Relaxed point defects in PbS (Cmcm)

Each is one defect in a periodic cell, named by the atoms that it adds and removes. Nearby atoms may have rearranged, and its site needn't be the most stable one. Unless it was free, the lattice is the bulk crystal's, which may come from another functional.

One interstitial C atom (CPb24S24, charge +2), loosely relaxed in r2SCAN+rVV10:
49
Lattice="0 -11.7336 0 -6.1959 -5.8668 8.5164 -6.1959 -5.8668 -8.5164" pbc="T T T"
Pb -5.947 -16.697 -7.788
S -6.473 -13.262 -7.162
C -6.849 -14.842 -6.795
S -7.962 -15.398 -5.632
Pb -6.183 -7.388 -5.357
S -4.148 -4.261 -5.407
S -6.238 -10.059 -5.32
Pb -4.083 -13.318 -5.219
Pb -8.556 -12.726 -5.066
Pb -6.17 -16.04 -3.15
S -6.214 -13.364 -3.181
Pb -4.112 -10.254 -3.207
S -4.114 -7.547 -3.181
S -8.279 -19.118 -3.125
Pb -8.16 -10.038 -3.128
Pb -2.135 -7.392 -1.17
Pb -10.288 -19.032 -1.097
S -8.279 -15.916 -1.063
Pb -4.182 -13.215 -1.069
S -2.039 -10.072 -1.075
S -10.315 -9.961 -1.061
S -4.174 -4.2 -1.138
Pb -8.283 -13.23 -1.047
S -6.134 -9.984 -1.038
Pb -6.179 -7.272 -1.015
S -2.07 -13.431 1.048
Pb -4.142 -10.138 0.982
Pb -2.14 -4.354 1.036
S -8.254 -19.279 1.077
Pb -10.276 -16.21 1.106
Pb -6.215 -16.115 1.069
S -10.328 -13.561 1.061
S -6.187 -13.429 1.068
Pb -8.212 -10.23 1.075
S -4.109 -7.457 1.124
Pb -8.27 -13.272 3.135
Pb -4.195 -13.193 3.148
S -8.258 -15.96 3.195
S -6.193 -10.053 3.18
Pb -6.263 -7.367 3.192
S -4.12 -4.158 3.206
Pb -8.323 -10.348 5.206
S -8.308 -19.374 5.307
Pb -6.183 -16.113 5.314
S -6.172 -13.422 5.31
Pb -4.235 -10.256 5.376
S -4.182 -7.58 5.383
S -6.163 -10.292 7.378
Pb -6.292 -7.622 7.401

One interstitial C atom (CPb24S24, charge +4), loosely relaxed in r2SCAN+rVV10:
49
Lattice="0 -11.7336 0 -6.1959 -5.8668 8.5164 -6.1959 -5.8668 -8.5164" pbc="T T T"
Pb -6.159 -16.071 -7.416
S -6.162 -13.397 -7.395
S -4.174 -4.231 -5.41
S -8.265 -15.912 -5.301
Pb -4.123 -13.279 -5.318
Pb -8.268 -13.215 -5.271
S -6.203 -10.015 -5.347
Pb -6.185 -7.334 -5.345
S -8.258 -19.249 -3.189
Pb -6.266 -16.135 -3.19
S -6.156 -13.42 -3.183
Pb -4.519 -10.556 -3.207
Pb -8.266 -10.188 -3.215
S -3.621 -7.766 -3.168
S -2.082 -9.807 -1.638
S -8.263 -15.907 -1.106
Pb -4.11 -13.317 -1.088
Pb -8.239 -13.21 -1.117
S -10.303 -10.042 -1.069
S -6.223 -10.041 -1.071
Pb -10.303 -19.095 -1.03
Pb -6.239 -7.369 -1.029
S -4.132 -4.275 -0.998
Pb -2.091 -7.072 -0.685
S -8.271 -19.219 0.946
Pb -10.403 -16.081 0.996
Pb -6.11 -16.109 1.022
S -10.361 -13.413 1.027
S -6.157 -13.442 1.021
Pb -8.285 -10.189 0.988
Pb -4.2 -10.241 1.084
S -4.165 -7.564 1.124
S -2.053 -13.307 1.216
Pb -2.045 -4.264 1.156
Pb -8.231 -12.988 2.824
S -6.17 -10.133 3.099
Pb -4.087 -13.201 3.171
Pb -6.206 -7.452 3.221
S -4.129 -4.146 3.171
S -8.26 -15.65 3.764
S -8.261 -19.355 5.333
Pb -5.817 -16.414 5.325
C -8.265 -14.653 5.339
S -6.717 -13.643 5.345
Pb -8.267 -10.28 5.303
Pb -4.063 -10.271 5.333
S -4.168 -7.553 5.32
Pb -6.2 -7.409 7.434
S -6.197 -10.106 7.504

One interstitial C atom (CPb24S24), loosely relaxed in r2SCAN+rVV10:
49
Lattice="0 -11.7336 0 -6.1959 -5.8668 8.5164 -6.1959 -5.8668 -8.5164" pbc="T T T"
C -6.224 -13.835 -8.108
Pb -6.094 -16.134 -7.519
S -6.24 -12.718 -6.899
S -8.229 -15.845 -5.38
S -4.172 -4.076 -5.35
S -6.26 -9.929 -5.333
Pb -6.142 -7.253 -5.349
Pb -8.471 -13.22 -5.114
Pb -3.985 -13.141 -5.118
Pb -6.193 -16.044 -3.208
Pb -8.165 -10.182 -3.248
Pb -4.16 -10.177 -3.167
S -4.184 -7.509 -3.246
S -8.299 -19.229 -3.131
S -6.216 -13.368 -3.136
Pb -10.383 -19.336 -1.134
S -8.29 -15.893 -1.087
S -10.302 -10.246 -1.139
S -2.106 -10.055 -1.137
S -6.207 -10 -1.056
Pb -1.834 -7.361 -1.13
Pb -6.163 -7.324 -1.064
S -4.152 -4.159 -1.098
Pb -8.25 -13.197 -1.028
Pb -4.126 -13.209 -1.022
Pb -10.293 -16.163 1.008
S -8.323 -19.276 1.069
Pb -6.193 -16.118 1.052
S -10.331 -13.49 1.107
S -6.205 -13.438 1.08
S -2.084 -13.408 1.067
Pb -8.226 -10.221 1.111
Pb -4.049 -10.2 1.054
S -4.093 -7.523 1.108
Pb -2.074 -4.405 1.065
Pb -6.199 -7.414 3.147
S -8.283 -15.95 3.168
Pb -8.27 -13.261 3.198
Pb -4.116 -13.256 3.151
S -6.204 -10.075 3.179
S -4.142 -4.208 3.176
S -6.173 -13.524 5.246
Pb -6.218 -16.231 5.279
Pb -4.145 -10.304 5.347
S -8.195 -19.308 5.436
Pb -8.289 -10.268 5.365
S -4.185 -7.603 5.381
S -6.202 -10.093 7.426
Pb -6.237 -7.379 7.572

One interstitial C atom (CPb24S24, charge -2), loosely relaxed in r2SCAN+rVV10:
49
Lattice="0 -11.7336 0 -6.1959 -5.8668 8.5164 -6.1959 -5.8668 -8.5164" pbc="T T T"
C -6.226 -13.956 -8.124
Pb -6.188 -16.129 -7.489
S -6.137 -12.703 -6.916
S -6.208 -9.884 -5.462
S -8.225 -15.814 -5.404
S -4.182 -4.061 -5.374
Pb -6.176 -7.2 -5.324
Pb -8.353 -13.141 -5.188
Pb -4.016 -13.131 -5.165
S -4.185 -7.52 -3.263
S -8.232 -19.231 -3.243
Pb -6.199 -16.006 -3.18
Pb -8.192 -10.15 -3.192
Pb -4.183 -10.185 -3.196
S -6.212 -13.342 -3.148
S -10.243 -10.196 -1.238
S -2.163 -10.201 -1.234
S -8.261 -15.878 -1.108
S -6.207 -9.989 -1.062
Pb -6.187 -7.315 -1.06
S -4.15 -4.17 -1.122
Pb -10.602 -19.222 -0.961
Pb -8.288 -13.171 -1.026
Pb -4.083 -13.21 -1.013
Pb -1.824 -7.503 -0.977
S -2.096 -13.429 1.047
S -8.282 -19.271 1.091
Pb -10.384 -16.134 1.071
Pb -6.213 -16.105 1.091
S -10.283 -13.368 1.065
S -6.192 -13.442 1.065
Pb -8.303 -10.202 1.101
Pb -4.082 -10.223 1.097
S -4.118 -7.555 1.066
Pb -2.032 -4.427 1.076
S -8.267 -15.942 3.159
Pb -8.286 -13.252 3.201
Pb -4.1 -13.26 3.226
S -6.201 -10.117 3.159
Pb -6.195 -7.454 3.213
S -4.135 -4.221 3.151
S -6.188 -13.549 5.212
Pb -6.182 -16.226 5.312
S -8.159 -19.363 5.44
Pb -8.295 -10.316 5.397
Pb -4.087 -10.321 5.426
S -4.175 -7.627 5.418
S -6.202 -10.095 7.411
Pb -6.195 -7.346 7.56

One interstitial C atom (CPb24S24, charge -1, atomic moments summing to 0.6 μB), loosely relaxed in r2SCAN+rVV10:
49
Lattice="0 -11.7336 0 -6.1959 -5.8668 8.5164 -6.1959 -5.8668 -8.5164" pbc="T T T"
C -6.227 -13.921 -8.112
Pb -6.144 -16.157 -7.502
S -6.171 -12.727 -6.913
S -8.228 -15.822 -5.392
S -6.229 -9.914 -5.392
S -4.172 -4.071 -5.358
Pb -6.164 -7.23 -5.333
Pb -8.412 -13.167 -5.157
Pb -4.007 -13.142 -5.139
S -8.26 -19.226 -3.195
Pb -6.2 -16.022 -3.197
Pb -8.181 -10.158 -3.222
Pb -4.165 -10.182 -3.185
S -4.182 -7.515 -3.246
S -6.214 -13.356 -3.133
S -10.275 -10.197 -1.172
S -2.135 -10.132 -1.172
S -8.277 -15.89 -1.096
S -6.209 -9.996 -1.056
Pb -1.821 -7.44 -1.067
Pb -6.177 -7.323 -1.078
S -4.152 -4.167 -1.102
Pb -10.5 -19.258 -1.05
Pb -8.273 -13.191 -1.03
Pb -4.109 -13.214 -1.02
S -8.308 -19.27 1.086
Pb -10.349 -16.13 1.054
Pb -6.205 -16.111 1.059
S -10.305 -13.424 1.088
S -6.202 -13.441 1.078
S -2.088 -13.429 1.061
Pb -8.265 -10.209 1.095
Pb -4.069 -10.208 1.066
S -4.103 -7.537 1.09
Pb -2.043 -4.423 1.068
S -8.271 -15.943 3.179
Pb -8.276 -13.255 3.191
Pb -4.102 -13.261 3.177
S -6.204 -10.091 3.176
Pb -6.197 -7.434 3.17
S -4.141 -4.216 3.171
S -6.183 -13.53 5.231
Pb -6.194 -16.224 5.293
S -8.182 -19.336 5.445
Pb -8.292 -10.288 5.372
Pb -4.117 -10.292 5.367
S -4.179 -7.607 5.407
S -6.201 -10.103 7.427
Pb -6.216 -7.374 7.557

One interstitial C atom (CPb24S24, charge +1, atomic moments summing to 0.5 μB), loosely relaxed in r2SCAN+rVV10:
49
Lattice="0 -11.7336 0 -6.1959 -5.8668 8.5164 -6.1959 -5.8668 -8.5164" pbc="T T T"
Pb -5.977 -16.705 -7.785
S -6.476 -13.305 -7.217
C -6.854 -14.903 -6.81
S -7.986 -15.431 -5.605
S -4.118 -4.261 -5.374
Pb -4.151 -13.312 -5.279
S -6.246 -10.042 -5.324
Pb -6.148 -7.371 -5.333
Pb -8.511 -12.764 -5.09
Pb -6.218 -16.03 -3.217
S -6.217 -13.347 -3.163
Pb -4.098 -10.258 -3.2
S -4.149 -7.552 -3.21
S -8.297 -19.115 -3.128
Pb -8.146 -10.04 -3.107
Pb -10.311 -19.036 -1.077
S -8.289 -15.91 -1.067
Pb -4.163 -13.21 -1.053
S -2.069 -10.063 -1.121
Pb -2.076 -7.375 -1.122
S -4.175 -4.179 -1.128
Pb -8.282 -13.231 -1.037
S -10.318 -9.964 -1.043
S -6.148 -9.97 -1.041
Pb -6.169 -7.272 -1.041
S -2.074 -13.425 1.044
Pb -4.057 -10.122 1.04
Pb -2.14 -4.358 1.038
S -8.25 -19.27 1.08
Pb -10.292 -16.209 1.108
Pb -6.204 -16.115 1.05
S -10.313 -13.559 1.085
S -6.19 -13.43 1.078
Pb -8.207 -10.218 1.074
S -4.131 -7.439 1.112
Pb -8.273 -13.282 3.14
S -8.242 -15.963 3.205
Pb -4.175 -13.203 3.159
S -6.197 -10.05 3.187
Pb -6.276 -7.368 3.195
S -4.135 -4.165 3.19
Pb -8.349 -10.364 5.211
S -8.314 -19.381 5.318
Pb -6.169 -16.107 5.318
S -6.15 -13.421 5.313
Pb -4.222 -10.242 5.357
S -4.169 -7.562 5.383
S -6.137 -10.289 7.386
Pb -6.325 -7.609 7.386

One interstitial C atom (CPb24S24, charge +3, atomic moments summing to 0.6 μB), loosely relaxed in r2SCAN+rVV10:
49
Lattice="0 -11.7336 0 -6.1959 -5.8668 8.5164 -6.1959 -5.8668 -8.5164" pbc="T T T"
Pb -5.843 -16.723 -7.767
S -6.468 -13.363 -7.192
C -6.96 -14.816 -6.663
S -8.002 -15.485 -5.584
S -4.173 -4.245 -5.427
S -6.225 -10.084 -5.309
Pb -6.173 -7.421 -5.315
Pb -4.077 -13.301 -5.217
Pb -8.676 -12.687 -5.078
S -6.222 -13.383 -3.194
Pb -4.074 -10.249 -3.201
S -4.104 -7.543 -3.172
S -8.277 -19.149 -3.105
Pb -6.131 -16.058 -3.11
Pb -8.122 -10.062 -3.103
Pb -2.141 -7.394 -1.199
Pb -10.236 -19.052 -1.119
S -8.288 -15.92 -1.061
Pb -8.271 -13.235 -1.065
Pb -4.214 -13.205 -1.077
S -2.008 -10.067 -1.051
S -10.304 -9.993 -1.079
S -4.155 -4.189 -1.124
S -6.126 -9.988 -1.035
Pb -6.171 -7.273 -1.01
Pb -4.159 -10.157 0.955
Pb -2.124 -4.313 1.029
S -8.264 -19.277 1.068
Pb -10.262 -16.138 1.098
Pb -6.224 -16.12 1.064
S -10.354 -13.453 1.06
S -6.179 -13.434 1.074
S -2.05 -13.389 1.055
Pb -8.191 -10.231 1.072
S -4.101 -7.475 1.123
Pb -8.245 -13.24 3.142
Pb -4.179 -13.226 3.143
S -8.267 -15.928 3.177
S -6.189 -10.052 3.175
Pb -6.285 -7.363 3.167
S -4.095 -4.214 3.196
Pb -8.326 -10.34 5.202
S -8.318 -19.36 5.29
Pb -6.197 -16.099 5.314
S -6.164 -13.413 5.298
Pb -4.259 -10.277 5.363
S -4.192 -7.587 5.375
S -6.175 -10.24 7.344
Pb -6.341 -7.59 7.356

One interstitial Co atom (CoPb24S24, charge +3, atomic moments summing to 3.4 μB), relaxed in r2SCAN+rVV10:
49
Lattice="0 -11.7336 0 -6.1959 -5.8668 8.5164 -6.1959 -5.8668 -8.5164" pbc="T T T"
Pb -6.17 -16.098 -7.442
S -6.145 -13.409 -7.413
S -4.121 -4.239 -5.365
S -8.25 -15.906 -5.328
Pb -4.073 -13.298 -5.345
Pb -8.248 -13.212 -5.276
S -6.192 -10.023 -5.349
Pb -6.167 -7.328 -5.323
S -8.24 -19.256 -3.184
Pb -6.216 -16.104 -3.201
S -6.153 -13.407 -3.186
Pb -4.494 -10.544 -3.244
Pb -8.234 -10.193 -3.209
S -3.963 -7.709 -3.165
S -2.054 -9.962 -1.188
Pb -10.322 -19.1 -1.07
S -8.24 -15.896 -1.085
Pb -4.097 -13.303 -1.07
Pb -8.234 -13.202 -1.12
S -10.29 -10.057 -1.072
S -6.186 -10.056 -1.079
Pb -6.188 -7.368 -1.066
S -4.116 -4.249 -1.032
Pb -2.066 -7.136 -0.697
S -8.239 -19.249 1.013
Pb -10.336 -16.091 1.019
Pb -6.144 -16.116 1.036
S -10.336 -13.409 1.045
S -6.141 -13.434 1.047
Pb -8.251 -10.186 1.013
S -2.038 -13.325 1.15
Pb -4.134 -10.258 1.076
S -4.142 -7.566 1.108
Pb -2.035 -4.262 1.094
Pb -8.242 -13.037 2.861
S -6.171 -10.125 3.145
Pb -4.117 -13.202 3.194
Pb -6.22 -7.46 3.185
S -4.096 -4.162 3.168
S -8.222 -15.778 3.384
S -8.24 -19.348 5.333
Pb -5.781 -16.421 5.287
Pb -8.25 -10.294 5.302
Pb -4.071 -10.237 5.326
S -4.124 -7.537 5.331
Co -8.226 -14.728 5.387
S -6.299 -13.579 5.358
Pb -6.209 -7.419 7.448
S -6.175 -10.104 7.482

One interstitial Co atom (CoPb24S24, charge +1, atomic moments summing to 1.9 μB), loosely relaxed in r2SCAN+rVV10:
49
Lattice="0 -11.7336 0 -6.1959 -5.8668 8.5164 -6.1959 -5.8668 -8.5164" pbc="T T T"
Pb -6.239 -16.127 -7.472
S -6.198 -13.436 -7.437
S -8.281 -15.916 -5.354
S -6.212 -10.041 -5.355
S -4.154 -4.236 -5.376
Pb -4.102 -13.298 -5.338
Pb -8.276 -13.231 -5.272
Pb -6.167 -7.349 -5.288
S -8.277 -19.282 -3.199
Pb -6.229 -16.126 -3.195
S -6.199 -13.447 -3.214
Pb -4.374 -10.504 -3.216
Pb -8.281 -10.219 -3.192
S -4.149 -7.619 -3.205
S -2.069 -9.976 -1.168
Pb -10.406 -19.113 -1.09
S -8.267 -15.919 -1.091
Pb -8.259 -13.237 -1.11
S -10.318 -10.069 -1.084
S -6.22 -10.044 -1.102
Pb -6.208 -7.353 -1.057
S -4.143 -4.235 -1.07
Pb -4.123 -13.289 -1.046
Pb -2.075 -7.162 -0.767
S -8.276 -19.283 1.046
S -10.347 -13.417 1.032
S -6.174 -13.441 1.023
Pb -8.31 -10.216 1.014
Pb -10.306 -16.103 1.094
Pb -6.197 -16.122 1.087
S -2.086 -13.361 1.08
Pb -4.157 -10.269 1.053
S -4.151 -7.578 1.076
Pb -2.067 -4.288 1.113
Pb -8.239 -13.089 2.964
Pb -4.165 -13.227 3.232
S -6.189 -10.109 3.15
Pb -6.231 -7.438 3.196
S -4.127 -4.183 3.153
S -8.269 -15.805 3.271
S -8.268 -19.348 5.3
Pb -6.049 -16.285 5.298
S -6.275 -13.551 5.324
Pb -8.273 -10.297 5.32
Pb -4.133 -10.259 5.33
S -4.145 -7.575 5.318
Co -8.422 -14.628 5.398
S -6.21 -10.084 7.445
Pb -6.21 -7.403 7.461

One interstitial Co atom (CoPb24S24, charge -1), relaxed in r2SCAN+rVV10:
49
Lattice="0 -11.7336 0 -6.1959 -5.8668 8.5164 -6.1959 -5.8668 -8.5164" pbc="T T T"
S -6.293 -13.407 -7.522
Pb -6.235 -16.074 -7.425
Pb -4.203 -13.128 -5.418
S -6.224 -10.086 -5.356
S -8.296 -15.895 -5.327
Pb -8.305 -13.218 -5.32
Pb -6.17 -7.411 -5.298
S -4.097 -4.115 -5.292
S -8.296 -19.312 -3.192
Pb -6.153 -16.089 -3.219
S -6.208 -13.412 -3.193
Pb -8.309 -10.254 -3.203
S -4.1 -7.675 -3.249
Pb -4.14 -10.388 -3.07
Pb -10.377 -19.12 -1.109
S -8.264 -15.921 -1.113
Pb -8.227 -13.248 -1.069
Pb -6.261 -7.397 -1.094
Pb -2.133 -7.315 -1.08
S -4.117 -4.172 -1.14
Pb -4.101 -13.231 -1.022
S -10.314 -10.058 -1.02
S -6.277 -10.063 -1.021
S -2.081 -10.028 -0.993
S -8.241 -19.308 0.992
Pb -6.157 -16.151 0.978
Pb -10.316 -16.129 1.029
S -4.119 -7.552 1.013
S -6.187 -13.471 1.079
S -10.297 -13.435 1.14
S -2.085 -13.415 1.109
Pb -8.273 -10.279 1.05
Pb -4.152 -10.224 1.087
Pb -2.043 -4.359 1.074
S -8.189 -15.928 2.934
Pb -6.284 -7.267 3.094
Pb -4.195 -13.262 3.197
Pb -8.308 -13.195 3.249
S -6.239 -9.979 3.193
S -4.144 -4.212 3.174
Co -8.482 -17.617 4.208
S -6.234 -13.455 5.326
Pb -8.259 -10.212 5.267
Pb -4.186 -10.182 5.317
Pb -6.28 -16.175 5.352
S -4.133 -7.501 5.366
S -8.167 -19.235 5.56
S -6.192 -9.974 7.452
Pb -6.134 -7.296 7.54

One interstitial Co atom (CoPb24S24, atomic moments summing to 1.1 μB), relaxed in r2SCAN+rVV10:
49
Lattice="0 -11.7336 0 -6.1959 -5.8668 8.5164 -6.1959 -5.8668 -8.5164" pbc="T T T"
S -6.245 -13.409 -7.485
Pb -6.235 -16.082 -7.416
Pb -4.21 -13.216 -5.412
S -6.208 -10.099 -5.358
S -8.277 -15.879 -5.322
Pb -8.285 -13.198 -5.304
Pb -6.187 -7.423 -5.312
S -4.114 -4.167 -5.325
S -8.278 -19.321 -3.202
Pb -6.155 -16.092 -3.204
S -6.196 -13.407 -3.194
Pb -8.275 -10.266 -3.214
S -4.104 -7.62 -3.215
Pb -4.147 -10.311 -3.073
Pb -10.34 -19.122 -1.11
S -8.266 -15.93 -1.122
Pb -8.266 -13.252 -1.077
Pb -6.262 -7.387 -1.094
Pb -2.126 -7.31 -1.071
S -4.126 -4.134 -1.114
Pb -4.171 -13.191 -0.968
S -10.311 -10.061 -1.042
S -6.245 -10.057 -1.035
S -2.097 -10.009 -1.001
S -8.26 -19.322 0.996
Pb -10.391 -16.169 0.956
Pb -6.168 -16.144 0.96
S -4.12 -7.539 1.03
S -10.325 -13.487 1.083
S -6.224 -13.468 1.1
S -2.088 -13.407 1.111
Pb -8.248 -10.288 1.059
Pb -4.118 -10.209 1.093
Pb -2.08 -4.352 1.07
S -8.268 -15.926 2.922
Pb -6.212 -7.291 3.07
Pb -4.195 -13.25 3.198
Pb -8.32 -13.216 3.238
S -6.252 -9.983 3.201
S -4.162 -4.2 3.188
Co -8.286 -17.593 4.251
S -6.248 -13.434 5.315
Pb -8.239 -10.246 5.262
Pb -4.173 -10.186 5.304
S -4.15 -7.508 5.349
Pb -6.162 -16.12 5.405
S -8.28 -19.269 5.575
S -6.234 -9.981 7.423
Pb -6.155 -7.301 7.547

One interstitial Co atom (CoPb24S24, charge +2, atomic moments summing to 2.7 μB), loosely relaxed in r2SCAN+rVV10:
49
Lattice="0 -11.7336 0 -6.1959 -5.8668 8.5164 -6.1959 -5.8668 -8.5164" pbc="T T T"
Pb -6.208 -16.097 -7.459
S -6.168 -13.408 -7.414
S -6.213 -10.012 -5.353
S -4.141 -4.212 -5.357
S -8.271 -15.897 -5.333
Pb -4.087 -13.274 -5.342
Pb -8.27 -13.209 -5.279
Pb -6.172 -7.318 -5.313
S -8.261 -19.251 -3.189
Pb -6.225 -16.088 -3.193
S -6.179 -13.4 -3.188
Pb -4.483 -10.492 -3.239
Pb -8.256 -10.187 -3.204
S -4.008 -7.687 -3.175
S -2.072 -9.972 -1.158
Pb -10.373 -19.087 -1.075
S -8.259 -15.885 -1.083
Pb -4.115 -13.276 -1.061
Pb -8.25 -13.198 -1.11
S -10.305 -10.047 -1.077
S -6.218 -10.042 -1.081
Pb -6.193 -7.353 -1.07
S -4.135 -4.222 -1.043
Pb -2.089 -7.18 -0.747
S -8.26 -19.256 1.021
Pb -10.332 -16.084 1.048
S -10.348 -13.403 1.045
S -6.168 -13.424 1.044
Pb -8.273 -10.191 1.037
Pb -6.18 -16.105 1.063
S -2.061 -13.34 1.135
Pb -4.142 -10.251 1.057
S -4.162 -7.558 1.11
Pb -2.052 -4.275 1.079
Pb -8.259 -13.065 2.913
Pb -4.144 -13.194 3.204
S -6.19 -10.099 3.154
Pb -6.243 -7.435 3.185
S -4.112 -4.156 3.165
S -8.252 -15.802 3.325
S -8.26 -19.341 5.334
Pb -5.834 -16.372 5.287
S -6.299 -13.56 5.343
Pb -8.269 -10.29 5.313
Pb -4.099 -10.227 5.333
S -4.14 -7.533 5.327
Co -8.246 -14.75 5.377
S -6.195 -10.079 7.471
Pb -6.229 -7.398 7.457

One interstitial Co atom (CoPb24S24, charge +4, atomic moments summing to 2.6 μB), loosely relaxed in r2SCAN+rVV10:
49
Lattice="0 -11.7336 0 -6.1959 -5.8668 8.5164 -6.1959 -5.8668 -8.5164" pbc="T T T"
Pb -6.203 -16.08 -7.458
S -6.171 -13.39 -7.419
Pb -4.101 -13.303 -5.367
S -4.148 -4.243 -5.382
S -8.277 -15.905 -5.327
Pb -8.27 -13.21 -5.286
S -6.211 -10.018 -5.35
Pb -6.191 -7.325 -5.31
Pb -4.516 -10.605 -3.26
S -8.265 -19.252 -3.184
Pb -6.25 -16.096 -3.196
S -6.163 -13.393 -3.191
Pb -8.259 -10.191 -3.206
S -3.947 -7.777 -3.168
S -2.068 -9.884 -1.192
Pb -10.354 -19.11 -1.079
S -8.264 -15.893 -1.093
Pb -4.13 -13.327 -1.064
Pb -8.245 -13.194 -1.11
S -10.321 -10.067 -1.07
S -6.196 -10.066 -1.091
Pb -6.2 -7.367 -1.08
S -4.153 -4.274 -1.03
Pb -2.093 -7.046 -0.687
S -8.25 -19.233 0.983
Pb -10.356 -16.074 1.025
S -10.355 -13.392 1.049
Pb -8.27 -10.165 0.977
Pb -6.164 -16.092 1.062
S -6.156 -13.411 1.054
Pb -4.145 -10.24 1.056
S -4.17 -7.541 1.094
Pb -2.06 -4.225 1.142
S -2.067 -13.291 1.185
Pb -8.275 -12.968 2.838
S -6.184 -10.137 3.128
Pb -4.141 -13.183 3.221
Pb -6.23 -7.479 3.164
S -4.131 -4.152 3.167
S -8.224 -15.671 3.425
S -8.257 -19.321 5.327
Pb -5.793 -16.496 5.282
Pb -8.276 -10.256 5.282
Pb -4.078 -10.222 5.338
S -4.155 -7.519 5.335
Co -8.225 -14.71 5.41
S -6.323 -13.644 5.38
S -6.188 -10.116 7.499
Pb -6.229 -7.428 7.46
